Relaxed structures: F-43m CdS(110) on F-43m ZnTe(110)

1 cell of CdS(110) on 1 of ZnTe(110), with [1-10] along [1-10]; the film is strained by +3.8% and +3.8% in the plane and −3.8% along its normal. The learned potential PET-MAD placed the film on the substrate, for up to three pairs of terminations. DFT then relaxed up to 6 Å on each side of the interface, with the rest of the substrate held and the rest of the film rigid, and the same atoms of each slab alone.

The interface (11 Cd, 11 S, 9 Te and 9 Zn atoms), relaxed in r2SCAN+rVV10:
40
Lattice="4.303 0 0 0 6.0853 0 0 0 53.76" pbc="T T F"
Te 2.148 4.4 7.183
Zn 4.298 5.62 7.912
Zn 2.15 3.059 9.444
Te 4.3 1.528 9.549
Te 2.152 4.547 11.652
Zn 0.001 6.075 11.696
Te 0 1.521 13.819
Zn 2.151 3.043 13.819
Zn 0 0 15.97
Te 2.151 4.564 15.97
Te 0 1.521 18.122
Zn 2.151 3.043 18.122
Zn 0 0.011 20.284
Te 2.152 4.577 20.253
Te 0.001 1.527 22.445
Zn 2.152 3.049 22.382
Te 2.152 4.576 24.521
Zn 0 0.02 24.626
S 4.303 1.28 26.587
Cd 2.151 2.703 26.619
S 2.148 4.305 28.619
Cd 4.299 5.717 28.561
S 4.296 1.253 30.558
Cd 2.144 2.674 30.588
S 2.143 4.305 32.56
Cd 4.295 5.739 32.562
S 4.294 1.262 34.555
Cd 2.143 2.696 34.556
S 2.143 4.305 36.549
Cd 4.295 5.739 36.55
S 4.294 1.262 38.543
Cd 2.143 2.696 38.544
S 2.143 4.305 40.538
Cd 4.295 5.739 40.539
Cd 2.145 2.661 42.474
S 4.296 1.229 42.551
S 2.147 4.271 44.498
Cd 4.299 5.692 44.612
Cd 2.148 2.249 45.999
S 4.3 1.162 46.592

The strained slab of F-43m CdS(110) alone (11 Cd and 11 S atoms), relaxed in r2SCAN+rVV10:
22
Lattice="4.303 0 0 0 6.0853 0 0 0 33.6" pbc="T T F"
S 4.295 1.168 6.76
Cd 2.144 2.254 7.352
Cd 4.295 5.696 8.738
S 2.143 4.277 8.853
S 4.293 1.232 10.797
Cd 2.142 2.664 10.872
S 2.141 4.309 12.809
Cd 4.293 5.743 12.81
S 4.292 1.266 14.803
Cd 2.141 2.701 14.804
S 2.141 4.309 16.797
Cd 4.293 5.743 16.798
S 4.292 1.266 18.791
Cd 2.141 2.701 18.792
S 2.141 4.309 20.786
Cd 4.293 5.743 20.787
Cd 2.143 2.665 22.722
S 4.294 1.233 22.799
S 2.145 4.275 24.746
Cd 4.297 5.696 24.86
Cd 2.146 2.253 26.247
S 4.298 1.166 26.84
